Relaxed structures from a DFT study of As on O's site in HfO2 (P21/c)

They can include metastable forms and reference structures, such as a clean host or a free molecule. Learned potentials proposed many of the starting structures, and made any amorphous part.

A periodic cell (AsHf48O95, charge +7), relaxed in HSE06:
144
Lattice="-4.2489 10.3633 -5.2169 4.2489 10.3633 5.2169 11.0918 -5.1816 -5.2374" pbc="T T T"
Hf 7.685 5.135 -9.09
As 8.113 8.052 -8.393
O 6.676 6.786 -8.059
O 6.66 3.994 -7.727
O 6.962 9.143 -7.464
O 8.43 0.954 -7.132
O 3.422 6.108 -7.09
O 8.55 11.275 -7.06
O 8.838 7.432 -6.921
Hf 4.938 4.838 -6.706
Hf 5.02 10.179 -6.701
Hf 7.271 2.423 -6.303
Hf 2.183 7.555 -6.325
O 9.116 -1.702 -6.045
O 3.838 3.427 -5.989
O 8.95 3.642 -6.014
O 3.938 8.619 -5.999
O -1.227 8.722 -5.974
Hf 7.02 7.579 -5.939
O 10.919 -3.984 -5.396
O 5.748 1.228 -5.356
O 10.865 1.154 -5.364
O 0.635 11.641 -5.354
O 10.883 11.646 -5.382
O 5.643 6.325 -5.336
O 10.818 6.397 -5.324
O 0.595 6.459 -5.337
O 11.033 9.09 -5.261
O 5.729 11.59 -5.321
O 6.171 3.864 -5.107
O 1.114 9.118 -5.128
O 6.147 9.084 -5.001
O 11.545 -1.535 -4.657
O 8.089 1.686 -4.5
O 8.024 12.06 -4.459
O 2.891 6.865 -4.426
O 8.065 6.867 -4.436
O 2.914 12.086 -4.426
Hf 9.583 -2.451 -4.267
Hf 9.716 2.864 -4.159
Hf -0.444 7.987 -4.159
O -2.174 12.103 -4.236
Hf -0.201 13.147 -4.209
Hf 9.667 13.144 -4.19
Hf 4.616 2.746 -4.113
Hf 4.64 13.147 -4.12
Hf 9.825 7.906 -4.039
Hf 4.521 7.976 -4.032
Hf 11.925 10.634 -3.768
Hf 6.894 0.194 -3.746
Hf 11.933 0.431 -3.697
Hf 1.745 5.361 -3.697
Hf 12.005 5.369 -3.714
Hf 1.779 10.572 -3.706
Hf 6.851 10.582 -3.654
Hf 6.8 15.715 -3.696
Hf 6.817 5.306 -3.636
O 8.589 9.447 -3.549
O 8.712 -0.9 -3.388
O 3.436 4.246 -3.378
O 8.547 4.281 -3.387
O 3.444 9.496 -3.385
O 3.516 14.69 -3.435
O 8.577 14.658 -3.4
O -1.658 9.59 -3.324
O 10.388 11.759 -2.762
O 5.351 1.305 -2.749
O 10.411 1.378 -2.724
O 0.181 6.524 -2.739
O 5.287 6.495 -2.727
O 10.417 6.512 -2.699
O 0.212 11.687 -2.734
O 5.279 11.69 -2.701
O 5.312 16.876 -2.722
O 10.917 9.034 -2.555
O 0.671 14.244 -2.581
O 5.835 -1.337 -2.531
O 5.771 3.83 -2.511
O 10.884 3.875 -2.53
O 0.673 9.009 -2.502
O 5.756 9.03 -2.475
O 5.79 14.205 -2.48
O 0.599 3.865 -2.402
O 12.752 6.088 -1.875
O 2.521 0.892 -1.767
O 7.635 0.854 -1.845
O 2.498 6.029 -1.823
O 7.604 6.038 -1.82
O 2.459 11.213 -1.782
O 7.621 11.233 -1.834
O 2.502 16.419 -1.829
Hf -1.001 5.085 -1.674
Hf 4.26 -0.218 -1.561
Hf 9.331 10.163 -1.558
Hf -0.762 15.522 -1.608
Hf 4.206 4.965 -1.529
Hf 9.312 4.952 -1.508
Hf -0.734 10.11 -1.495
Hf 4.206 10.16 -1.496
Hf 4.213 15.328 -1.514
Hf 1.33 2.363 -1.168
Hf 6.488 2.376 -1.131
Hf 11.513 2.41 -1.086
Hf 1.365 7.524 -1.108
Hf 11.516 7.536 -1.142
Hf 6.456 7.573 -1.105
Hf 1.322 12.742 -1.106
Hf 6.371 12.7 -1.074
Hf 1.398 17.946 -1.121
O 8.183 3.424 -0.818
O 13.222 3.488 -0.833
O 3.056 8.612 -0.826
O 8.202 8.647 -0.845
O 3 13.832 -0.824
O 3.035 3.467 -0.702
O 4.892 6.438 -0.121
O 9.99 6.429 -0.128
O 4.822 11.623 -0.098
O 0.191 19.392 0.044
O 5.437 3.938 0.059
O 10.459 3.897 0.107
O 0.251 9.05 0.085
O 5.368 9.121 0.101
O 10.539 9.086 0.073
O 5.31 14.272 0.136
O 12.289 6.791 0.705
O 2.116 6.882 0.786
O 7.209 6.94 0.78
O 7.168 12.036 0.786
O 1.987 12.143 0.8
O 2.055 17.321 0.798
Hf 3.838 8.006 1.038
Hf 8.926 7.997 1.062
Hf 3.737 13.156 1.078
Hf 6.098 5.423 1.471
Hf 6.011 10.556 1.521
O 2.547 14.722 1.73
O 2.623 9.498 1.752
O 7.738 9.479 1.823
O 2.494 4.144 1.898
O 4.455 6.504 2.463
O 4.457 11.704 2.473
O 4.923 9.017 2.697
Hf 3.333 10.137 3.628

A periodic cell (AsHf48O95, charge +5), relaxed in HSE06:
144
Lattice="-4.2489 10.3633 -5.2169 4.2489 10.3633 5.2169 11.0918 -5.1816 -5.2374" pbc="T T T"
Hf 7.775 5.507 -8.782
O 6.167 6.557 -7.907
O 6.655 3.853 -7.803
O 6.661 9.063 -7.709
O 8.599 11.348 -7.073
O 3.338 6.046 -7.009
O 8.511 6.096 -6.996
O 8.384 0.685 -6.861
Hf 5.079 10.147 -6.751
Hf 5.076 4.99 -6.722
Hf 7.331 2.365 -6.32
Hf 2.188 7.558 -6.323
Hf 7.296 7.621 -6.277
O 9.097 -1.868 -6.091
O 9.058 3.426 -6.104
O 3.885 8.641 -6.051
O 9.026 8.734 -6.053
O 3.92 3.443 -6.036
O -1.568 8.383 -5.855
O 10.842 6.467 -5.371
O 5.763 11.619 -5.372
O 10.913 -4.191 -5.309
O 5.748 1.248 -5.333
O 10.845 1.214 -5.326
O 0.566 6.442 -5.311
O 5.727 6.448 -5.331
O 0.647 11.636 -5.338
O 6.242 3.936 -5.163
O 0.978 9.123 -5.2
O 6.181 9.096 -5.105
O 8.032 1.791 -4.397
O 2.858 6.939 -4.415
O 8.04 6.942 -4.425
O 7.999 12.026 -4.439
O -2.213 12.146 -4.38
O 2.957 12.093 -4.444
Hf 4.683 2.805 -4.182
Hf 9.776 2.809 -4.16
Hf 9.744 8.018 -4.181
Hf -0.479 13.143 -4.154
Hf 4.706 13.135 -4.171
Hf 9.73 -2.401 -4.136
Hf 4.612 7.96 -4.142
Hf -0.282 7.946 -4.017
Hf 9.535 13.118 -4.009
Hf 11.919 5.416 -3.765
O -2.21 7.1 -3.823
Hf 6.921 0.224 -3.747
Hf 11.968 0.182 -3.699
Hf 1.772 5.347 -3.692
Hf 6.882 5.404 -3.719
Hf 6.822 10.517 -3.681
Hf 1.785 10.611 -3.717
Hf 6.842 15.754 -3.692
Hf 11.969 10.49 -3.61
O 8.626 -0.861 -3.476
O 3.49 4.298 -3.464
O 8.63 4.356 -3.46
O -1.594 9.55 -3.486
O 3.547 14.659 -3.478
O 3.473 9.509 -3.436
O 8.559 9.469 -3.383
O 8.535 14.68 -3.361
O 5.307 6.505 -2.757
O 10.392 6.536 -2.75
O 5.283 1.297 -2.733
O 10.456 1.346 -2.721
O 0.209 6.487 -2.672
O 0.196 11.689 -2.738
O 5.297 11.672 -2.727
O 10.392 11.671 -2.726
O 5.28 16.893 -2.715
O 5.77 -1.311 -2.576
O 5.813 3.82 -2.558
O 0.703 14.195 -2.552
O 0.67 3.828 -2.492
O 10.929 3.85 -2.532
O 0.713 9.013 -2.523
O 5.761 9.011 -2.475
O 10.898 9.021 -2.541
O 5.808 14.183 -2.518
O 12.659 6.026 -1.865
O 2.507 0.831 -1.797
O 7.606 0.839 -1.846
O 2.513 6.019 -1.824
O 7.604 6.055 -1.772
O 2.485 11.228 -1.818
O 7.621 11.247 -1.835
O 2.511 16.269 -1.803
Hf 4.308 -0.073 -1.564
Hf 4.224 4.941 -1.58
Hf 9.339 4.975 -1.564
Hf -0.837 15.387 -1.598
Hf -0.9 4.929 -1.476
Hf 4.197 10.15 -1.535
Hf -0.86 10.155 -1.525
Hf 9.307 10.153 -1.529
Hf 4.25 15.283 -1.53
Hf 1.322 2.365 -1.072
Hf 6.499 2.384 -1.13
Hf 11.557 2.389 -1.136
Hf 1.327 7.506 -1.09
Hf 6.404 7.55 -1.104
Hf 11.549 7.555 -1.123
Hf 1.34 12.741 -1.095
Hf 6.444 12.728 -1.096
O 8.2 3.443 -0.85
O 3.032 3.429 -0.829
O 3.051 8.603 -0.849
O 3.068 13.784 -0.828
O 13.448 3.485 -0.68
O 8.109 8.686 -0.702
O 4.928 6.37 -0.191
O 9.958 6.449 -0.117
O 4.866 11.612 -0.106
O 5.346 3.839 0.026
O 0.082 17.134 -0.037
O 0.231 3.858 0.135
O 10.518 3.928 0.075
O 0.24 9.112 0.072
O 10.506 9.102 0.058
O 5.365 14.269 0.103
O 0.215 14.42 0.075
O 5.346 9.074 0.188
As 1.184 18.527 0.339
O 2.054 6.854 0.76
O 12.272 6.885 0.784
O 7.229 12.004 0.79
O 2.034 12.125 0.814
O 7.118 6.936 0.971
Hf 3.683 7.972 1.023
Hf 9.027 7.976 1.022
Hf 3.77 13.189 1.073
Hf 6.019 5.154 1.405
Hf 5.945 10.651 1.505
O 2.654 4.338 1.82
O 2.554 9.485 1.756
O 2.646 14.752 1.777
O 7.561 9.227 2.038
O 4.591 6.53 2.313
O 4.426 11.712 2.489
Hf 6.326 7.702 2.744
O 4.851 9.083 2.778
Hf 3.243 10.206 3.594

A periodic cell (AsHf48O95, charge +4, net moment 1 μB), relaxed in HSE06:
144
Lattice="-4.2489 10.3633 -5.2169 4.2489 10.3633 5.2169 11.0918 -5.1816 -5.2374" pbc="T T T"
Hf 7.719 5.351 -8.908
As 8.733 8.463 -7.961
O 6.121 6.499 -7.895
O 6.978 8.893 -7.799
O 6.643 3.851 -7.728
O 8.536 11.222 -7.162
O 8.494 0.877 -7.03
O 3.348 6.034 -7.035
O 8.468 6.098 -7.028
Hf 5.024 4.906 -6.755
Hf 5.026 10.162 -6.697
Hf 7.294 2.375 -6.307
Hf 2.186 7.538 -6.312
O 8.981 8.707 -6.203
Hf 7.105 7.38 -6.119
O 9.043 -1.738 -6.04
O 3.886 3.436 -6.013
O 8.993 3.512 -6.017
O 3.925 8.614 -6.012
O -1.173 8.683 -6.014
O 10.826 1.33 -5.375
O 10.824 6.477 -5.373
O 0.675 11.617 -5.385
O 10.889 -3.907 -5.339
O 5.759 1.222 -5.346
O 0.617 6.439 -5.338
O 5.76 11.592 -5.331
O 10.915 11.701 -5.301
O 5.644 6.338 -5.248
O 6.213 3.887 -5.109
O 6.22 9.043 -5.143
O 1.131 9.117 -5.125
O 8.101 12.018 -4.49
O 8.068 1.707 -4.418
O 2.92 6.888 -4.414
O 8.05 6.869 -4.416
O -2.143 12.057 -4.437
O 2.932 12.083 -4.432
Hf -0.235 13.03 -4.3
Hf 9.742 -2.448 -4.208
Hf 9.731 2.866 -4.16
Hf 4.648 2.772 -4.143
Hf -0.431 7.993 -4.13
Hf 4.605 7.967 -4.087
Hf 9.816 7.954 -4.109
Hf 4.656 13.157 -4.124
Hf 9.757 13.18 -4.133
Hf 11.849 0.408 -3.822
Hf 6.915 0.182 -3.736
Hf 1.755 5.374 -3.703
Hf 12.007 5.385 -3.718
Hf 1.808 10.547 -3.692
Hf 6.889 10.556 -3.705
Hf 12.026 10.601 -3.682
Hf 6.845 15.744 -3.699
Hf 6.843 5.334 -3.632
O 8.609 9.457 -3.483
O 8.759 -0.871 -3.379
O 3.451 4.247 -3.363
O 8.577 4.314 -3.397
O -1.644 9.497 -3.392
O 3.486 9.486 -3.396
O 8.555 14.637 -3.412
O 3.451 14.655 -3.418
O 5.38 1.315 -2.758
O 10.408 1.332 -2.73
O 0.204 6.512 -2.723
O 5.301 6.513 -2.688
O 10.425 6.514 -2.743
O 0.222 11.685 -2.747
O 5.311 11.685 -2.73
O 10.432 11.698 -2.736
O 5.288 16.872 -2.732
O 0.431 14.256 -2.597
O 5.831 -1.349 -2.531
O 0.677 3.843 -2.495
O 5.781 3.841 -2.505
O 10.907 3.844 -2.522
O 0.681 9.034 -2.511
O 5.796 9.026 -2.509
O 10.913 9.013 -2.528
O 5.766 14.205 -2.509
O 7.637 11.234 -1.862
O 7.627 0.816 -1.792
O 2.579 0.957 -1.833
O 7.615 6.029 -1.787
O 12.742 6.049 -1.836
O 2.52 6.08 -1.841
O 2.508 11.244 -1.806
O 2.462 16.406 -1.81
Hf 4.264 -0.227 -1.584
Hf 9.346 10.147 -1.555
Hf -0.888 4.97 -1.54
Hf 4.213 4.994 -1.528
Hf 9.354 4.965 -1.522
Hf -0.883 10.146 -1.525
Hf 4.241 10.163 -1.514
Hf 4.211 15.331 -1.524
Hf -0.768 15.577 -1.42
Hf 1.335 2.388 -1.106
Hf 6.518 2.391 -1.14
Hf 11.568 2.385 -1.089
Hf 11.558 7.548 -1.112
Hf 1.352 7.58 -1.131
Hf 6.46 7.565 -1.088
Hf 1.323 12.74 -1.098
Hf 6.429 12.72 -1.102
Hf 1.4 17.992 -1.074
O 8.214 3.425 -0.831
O 13.285 3.449 -0.822
O 8.186 8.639 -0.825
O 3.052 8.659 -0.8
O 2.994 13.852 -0.806
O 2.989 3.599 -0.615
O 4.882 6.433 -0.092
O 9.999 6.426 -0.125
O 4.865 11.623 -0.109
O 5.435 3.909 0.063
O 10.49 3.896 0.1
O 0.266 3.98 0.132
O 0.245 9.128 0.096
O 5.369 9.113 0.106
O 10.515 9.09 0.091
O 0.185 14.337 0.096
O 5.332 14.275 0.097
O 0.24 19.489 0.119
O 2.125 6.831 0.746
O 7.191 6.914 0.803
O 12.3 6.877 0.778
O 7.202 12.041 0.756
O 2.044 12.092 0.775
O 2.105 17.284 0.806
Hf 3.817 8.013 1.065
Hf 8.923 7.984 1.064
Hf 3.782 13.161 1.075
Hf 6.036 5.421 1.503
Hf 6.023 10.587 1.521
O 2.615 9.475 1.807
O 7.737 9.479 1.808
O 2.616 14.668 1.819
O 4.423 6.54 2.511
O 4.454 11.698 2.503
O 4.944 9.045 2.719
Hf 3.361 10.147 3.686

A periodic cell (AsHf48O95, charge +3), relaxed in HSE06:
144
Lattice="-4.2489 10.3633 -5.2169 4.2489 10.3633 5.2169 11.0918 -5.1816 -5.2374" pbc="T T T"
Hf 7.76 5.421 -8.813
O 6.168 6.551 -7.926
O 6.625 3.879 -7.717
O 6.662 9.054 -7.715
O 8.552 11.299 -7.061
O 3.338 6.061 -7.011
O 8.497 6.074 -7.024
O 8.44 0.777 -6.942
Hf 5.07 5.006 -6.709
Hf 5.09 10.154 -6.747
Hf 7.316 2.377 -6.291
Hf 2.19 7.573 -6.298
Hf 7.305 7.6 -6.297
O 9.071 -1.819 -6.069
O 9.038 3.443 -6.064
O 3.932 3.45 -6.041
O -1.055 8.606 -6.022
O 3.916 8.635 -6.047
O 9.034 8.696 -6.046
O 10.834 6.436 -5.358
O 5.761 11.626 -5.368
O 10.928 -4.225 -5.332
O 5.743 1.249 -5.306
O 10.85 1.217 -5.334
O 0.611 6.433 -5.317
O 5.744 6.453 -5.327
O 0.635 11.628 -5.322
O 10.777 11.61 -5.194
O 6.232 3.94 -5.112
O 1.153 9.131 -5.101
O 6.212 9.107 -5.115
O 8.044 1.761 -4.396
O 2.912 6.915 -4.413
O 8.044 6.928 -4.422
O -2.205 12.099 -4.388
O 2.951 12.099 -4.427
O 7.978 12.086 -4.403
Hf 9.749 8 -4.164
Hf 4.692 13.149 -4.165
Hf 9.736 -2.382 -4.125
Hf 4.678 2.812 -4.148
Hf 9.777 2.804 -4.146
Hf -0.372 7.987 -4.101
Hf 4.639 7.973 -4.143
Hf -0.485 13.143 -4.137
Hf 9.596 13.138 -3.96
Hf 11.923 5.404 -3.761
Hf 6.896 0.232 -3.71
Hf 11.983 0.192 -3.703
Hf 1.76 5.375 -3.698
Hf 6.881 5.404 -3.694
Hf 6.844 10.542 -3.693
Hf 1.791 10.6 -3.695
Hf 6.847 15.767 -3.687
Hf 11.956 10.482 -3.607
O 8.612 -0.867 -3.45
O -1.638 9.494 -3.453
O 3.532 14.676 -3.473
O 3.485 4.307 -3.443
O 8.622 4.342 -3.436
O 3.504 9.516 -3.431
O 8.593 9.501 -3.404
O 8.552 14.717 -3.375
O 5.302 1.326 -2.725
O 10.45 1.345 -2.724
O 0.177 6.505 -2.711
O 5.308 6.512 -2.739
O 10.4 6.529 -2.737
O 0.193 11.692 -2.721
O 5.307 11.685 -2.731
O 5.283 16.903 -2.718
O 10.404 11.697 -2.649
O 5.764 -1.31 -2.548
O 0.674 3.839 -2.492
O 5.802 3.841 -2.517
O 10.927 3.849 -2.516
O 0.677 9.017 -2.517
O 5.794 9.01 -2.503
O 10.891 9.022 -2.507
O 0.692 14.2 -2.524
O 5.808 14.198 -2.519
O 12.683 6.038 -1.861
O 7.612 0.849 -1.821
O 2.511 0.858 -1.829
O 2.493 6.025 -1.819
O 7.606 6.051 -1.757
O 2.492 11.214 -1.792
O 7.613 11.232 -1.814
O 2.53 16.292 -1.8
Hf 4.21 4.947 -1.557
Hf -0.846 15.364 -1.553
Hf 4.285 -0.141 -1.508
Hf -0.884 4.94 -1.496
Hf 9.339 4.966 -1.545
Hf -0.871 10.14 -1.528
Hf 4.216 10.146 -1.54
Hf 9.31 10.158 -1.514
Hf 4.248 15.294 -1.529
Hf 1.328 2.344 -1.073
Hf 6.47 2.381 -1.106
Hf 11.583 2.387 -1.112
Hf 1.315 7.525 -1.103
Hf 6.409 7.566 -1.099
Hf 11.551 7.555 -1.106
Hf 1.332 12.734 -1.082
Hf 6.451 12.744 -1.102
O 3.047 8.604 -0.86
O 3.029 3.432 -0.816
O 8.189 3.441 -0.841
O 3.066 13.788 -0.829
O 13.449 3.464 -0.704
O 8.137 8.652 -0.746
O 4.911 6.395 -0.166
O 9.96 6.455 -0.112
O 4.871 11.634 -0.121
As 0.852 18.199 -0.069
O 0.23 3.853 0.134
O 5.339 3.867 0.067
O 10.506 3.942 0.08
O 0.235 9.098 0.084
O 5.345 9.111 0.089
O 10.498 9.111 0.083
O 0.251 14.304 0.104
O 5.367 14.275 0.105
O 2.061 6.868 0.766
O 12.28 6.894 0.782
O 2.05 12.095 0.812
O 7.226 12.056 0.776
O 7.092 6.986 0.998
Hf 3.728 7.965 1.014
Hf 9.001 7.985 1.036
O 1.993 17.349 1.017
Hf 3.772 13.189 1.07
Hf 5.997 5.229 1.458
Hf 5.959 10.667 1.47
O 2.641 4.328 1.813
O 2.532 9.456 1.754
O 2.624 14.709 1.795
O 7.576 9.318 1.925
O 4.556 6.543 2.379
O 4.421 11.728 2.482
O 4.866 9.145 2.604
Hf 6.39 7.811 2.904
Hf 3.254 10.184 3.567

A periodic cell (AsHf48O95, charge +2, net moment 1 μB), relaxed in HSE06:
144
Lattice="-4.2489 10.3633 -5.2169 4.2489 10.3633 5.2169 11.0918 -5.1816 -5.2374" pbc="T T T"
Hf 7.767 5.414 -8.85
O 6.172 6.541 -7.939
O 6.634 3.867 -7.71
O 6.66 9.044 -7.725
O 8.529 11.288 -7.067
O 8.432 0.788 -6.966
O 3.347 6.057 -7.021
O 8.496 6.059 -7.02
Hf 5.09 10.146 -6.756
Hf 5.081 4.989 -6.73
Hf 7.313 2.375 -6.295
Hf 2.186 7.566 -6.3
Hf 7.316 7.588 -6.306
O 9.06 -1.809 -6.089
O 9.043 3.437 -6.07
O -0.933 8.53 -6.055
O 3.916 8.626 -6.055
O 3.93 3.447 -6.038
O 9.037 8.692 -6.042
O 10.834 6.427 -5.353
O 5.737 11.622 -5.376
O 10.889 -4.167 -5.344
O 5.738 1.243 -5.294
O 10.845 1.216 -5.343
O 0.623 6.416 -5.307
O 5.748 6.447 -5.337
O 0.633 11.626 -5.318
O 6.23 3.936 -5.109
O 1.187 9.135 -5.088
O 6.212 9.105 -5.124
O 10.637 11.442 -5.124
O 8.044 1.755 -4.398
O 2.919 6.907 -4.416
O 8.045 6.923 -4.423
O -2.215 12.11 -4.394
O 2.947 12.105 -4.422
O 7.945 12.089 -4.412
Hf 4.642 7.97 -4.151
Hf 9.754 8.009 -4.167
Hf 4.691 13.151 -4.167
Hf 9.748 -2.394 -4.142
Hf 4.678 2.809 -4.148
Hf 9.776 2.8 -4.15
Hf -0.362 7.991 -4.09
Hf -0.494 13.156 -4.129
Hf 9.621 13.079 -3.993
Hf 11.917 5.407 -3.764
Hf 6.896 0.225 -3.712
Hf 11.988 0.184 -3.706
Hf 1.76 5.37 -3.699
Hf 6.88 5.405 -3.7
Hf 6.84 10.539 -3.699
Hf 11.923 10.536 -3.669
Hf 1.792 10.6 -3.688
Hf 6.869 15.756 -3.693
O 8.611 -0.874 -3.46
O 3.529 14.684 -3.476
O 3.484 4.303 -3.442
O 8.617 4.339 -3.438
O 3.514 9.518 -3.438
O 8.574 9.486 -3.392
O -1.557 9.554 -3.448
O 8.566 14.696 -3.391
O 5.298 1.321 -2.722
O 10.438 1.341 -2.732
O 0.181 6.509 -2.713
O 5.305 6.506 -2.742
O 10.392 6.536 -2.735
O 0.201 11.707 -2.714
O 5.304 11.683 -2.734
O 5.289 16.892 -2.717
O 5.765 -1.313 -2.554
O 10.384 11.698 -2.614
O 0.665 3.843 -2.5
O 5.8 3.836 -2.515
O 10.917 3.851 -2.52
O 0.703 9.015 -2.506
O 5.794 9.001 -2.507
O 10.889 9.04 -2.521
O 0.691 14.211 -2.518
O 5.808 14.193 -2.522
O 12.674 6.047 -1.868
O 2.499 0.835 -1.812
O 7.606 0.842 -1.82
O 2.492 6.02 -1.818
O 7.599 6.049 -1.755
O 2.495 11.201 -1.786
O 7.605 11.224 -1.811
O 2.518 16.287 -1.781
Hf 4.21 4.944 -1.556
Hf 4.29 -0.146 -1.505
Hf -0.907 4.951 -1.52
Hf 9.334 4.967 -1.543
Hf -0.871 10.142 -1.527
Hf 4.217 10.145 -1.543
Hf 9.309 10.153 -1.513
Hf 4.249 15.293 -1.532
Hf -0.835 15.394 -1.505
Hf 1.319 2.349 -1.081
Hf 6.465 2.377 -1.102
Hf 11.577 2.382 -1.118
Hf 1.316 7.524 -1.1
Hf 6.403 7.565 -1.094
Hf 11.538 7.567 -1.114
Hf 1.327 12.738 -1.085
Hf 6.45 12.741 -1.102
O 3.052 8.597 -0.861
O 3.032 3.425 -0.827
O 8.181 3.441 -0.843
O 3.08 13.771 -0.849
O 13.409 3.473 -0.731
O 8.129 8.646 -0.737
O 4.903 6.395 -0.162
O 9.953 6.455 -0.112
O 4.874 11.631 -0.124
As 0.89 18.549 0.034
O 0.225 3.857 0.119
O 5.336 3.871 0.071
O 10.494 3.943 0.076
O 0.237 9.091 0.088
O 5.345 9.113 0.077
O 10.487 9.104 0.082
O 0.291 14.238 0.106
O 5.371 14.27 0.101
O 2.056 6.875 0.771
O 12.28 6.894 0.768
O 2.057 12.09 0.812
O 7.225 12.053 0.783
O 7.075 6.99 1.016
Hf 3.728 7.968 1.017
Hf 8.981 7.975 1.05
Hf 3.76 13.199 1.065
O 1.942 17.474 1.056
Hf 5.987 5.236 1.471
Hf 5.954 10.66 1.47
O 2.522 9.464 1.747
O 2.631 14.757 1.744
O 2.636 4.332 1.798
O 7.554 9.306 1.938
O 4.549 6.551 2.394
O 4.422 11.734 2.476
O 4.842 9.15 2.573
Hf 6.353 7.812 2.969
Hf 3.238 10.187 3.565

A periodic cell (AsHf48O95, charge +3), relaxed in HSE06:
144
Lattice="-4.2489 10.3633 -5.2169 4.2489 10.3633 5.2169 11.0918 -5.1816 -5.2374" pbc="T T T"
Hf 7.392 5.315 -8.788
O 6.041 6.545 -7.893
O 6.578 3.834 -7.669
O 6.662 9.031 -7.737
O 8.459 6.121 -7.17
O 8.494 11.234 -7.061
O 8.475 0.881 -7.031
O 3.323 6.012 -7.021
Hf 5.097 10.15 -6.755
Hf 4.996 4.953 -6.675
Hf 7.272 2.353 -6.285
Hf 2.218 7.572 -6.344
Hf 7.29 7.577 -6.296
O -1.161 8.53 -6.102
O 9.054 -1.727 -6.048
O 3.873 3.438 -6.001
O 8.972 3.505 -6.026
O 3.939 8.628 -6.049
O 9.007 8.664 -6.015
O 10.843 1.268 -5.359
O 10.874 6.452 -5.429
O 11.012 -3.886 -5.256
O 5.723 1.247 -5.343
O 5.736 6.429 -5.311
O 0.638 6.453 -5.339
O 5.73 11.615 -5.344
O 10.845 11.603 -5.34
O 1.198 9.09 -5.17
O 6.187 3.908 -5.09
O 6.222 9.096 -5.107
O 8.084 6.847 -4.475
As -1.175 10.759 -4.487
O 8.046 1.722 -4.434
O 2.952 6.893 -4.44
O 2.954 12.09 -4.445
O 8.023 12.059 -4.443
Hf -0.412 7.908 -4.206
Hf 9.706 13.114 -4.157
Hf -0.284 13.384 -4.17
Hf 9.744 -2.334 -4.147
Hf 4.633 2.779 -4.124
Hf 9.759 2.803 -4.134
Hf 4.66 7.973 -4.145
Hf 9.753 7.996 -4.149
Hf 4.675 13.178 -4.143
Hf 1.825 10.562 -3.776
Hf 6.875 0.208 -3.731
Hf 11.985 0.222 -3.719
Hf 1.789 5.406 -3.716
Hf 6.875 5.384 -3.7
Hf 12.002 5.384 -3.7
Hf 6.847 10.568 -3.693
Hf 11.981 10.584 -3.701
Hf 6.886 15.757 -3.728
O 8.608 -0.845 -3.44
O 3.461 4.284 -3.379
O 8.583 4.294 -3.411
O -1.835 9.438 -3.398
O 3.461 9.483 -3.417
O 8.561 9.465 -3.414
O 3.491 14.675 -3.407
O 8.618 14.691 -3.428
O -0.127 11.517 -3.079
O 5.324 1.314 -2.758
O 10.447 6.514 -2.767
O 10.428 1.335 -2.744
O 0.206 6.503 -2.747
O 5.298 6.507 -2.723
O 5.267 11.688 -2.721
O 10.414 11.697 -2.732
O 5.306 16.876 -2.746
O 5.82 -1.344 -2.551
O 5.775 3.85 -2.5
O 0.68 3.852 -2.517
O 10.906 3.851 -2.522
O 0.548 9.038 -2.536
O 5.743 9.036 -2.493
O 10.898 9.033 -2.525
O 0.7 14.137 -2.492
O 5.803 14.197 -2.516
O 2.342 11.245 -1.871
O 2.507 0.9 -1.773
O 7.635 0.869 -1.838
O 12.751 6.046 -1.808
O 2.505 6.071 -1.82
O 7.625 6.079 -1.831
O 7.603 11.239 -1.827
O 2.5 16.38 -1.786
Hf 4.259 -0.229 -1.576
Hf 4.227 5.014 -1.55
Hf -0.912 4.993 -1.531
Hf 9.346 4.988 -1.545
Hf 9.322 10.144 -1.546
Hf 4.181 10.162 -1.523
Hf -0.906 15.326 -1.511
Hf 4.266 15.343 -1.547
Hf -0.928 10.136 -1.442
Hf 1.279 2.444 -1.177
Hf 6.519 2.397 -1.159
Hf 11.541 2.372 -1.116
Hf 1.311 7.564 -1.099
Hf 6.442 7.579 -1.101
Hf 11.565 7.565 -1.117
Hf 6.415 12.718 -1.091
Hf 1.324 17.9 -1.086
Hf 1.407 12.813 -0.978
O 13.264 3.44 -0.829
O 8.188 3.492 -0.804
O 2.993 8.687 -0.795
O 8.151 8.663 -0.802
O 3.087 13.839 -0.777
O 3.006 3.46 -0.719
O 4.946 1.416 -0.2
O 4.87 6.488 -0.126
O 10.002 6.453 -0.141
O 4.828 11.626 -0.113
O 0.278 3.918 0.101
O 10.49 3.928 0.091
O 5.406 4.038 0.093
O 0.219 9.112 0.114
O 5.329 9.128 0.104
O 10.487 9.108 0.072
O 0.243 14.292 0.118
O 5.371 14.304 0.104
O 0.193 19.46 0.136
O 2.074 6.885 0.777
O 7.198 6.934 0.793
O 12.312 6.908 0.782
O 2.088 12.097 0.837
O 7.148 12.071 0.809
O 2.073 17.277 0.814
Hf 3.785 7.977 1.076
Hf 8.931 7.999 1.058
Hf 3.819 13.188 1.099
Hf 6.083 5.469 1.531
Hf 6.002 10.559 1.525
O 2.592 4.239 1.822
O 2.619 9.487 1.83
O 7.73 9.501 1.801
O 2.619 14.688 1.806
O 4.45 6.49 2.491
O 4.44 11.707 2.52
O 4.922 9.02 2.736
Hf 3.351 10.123 3.701
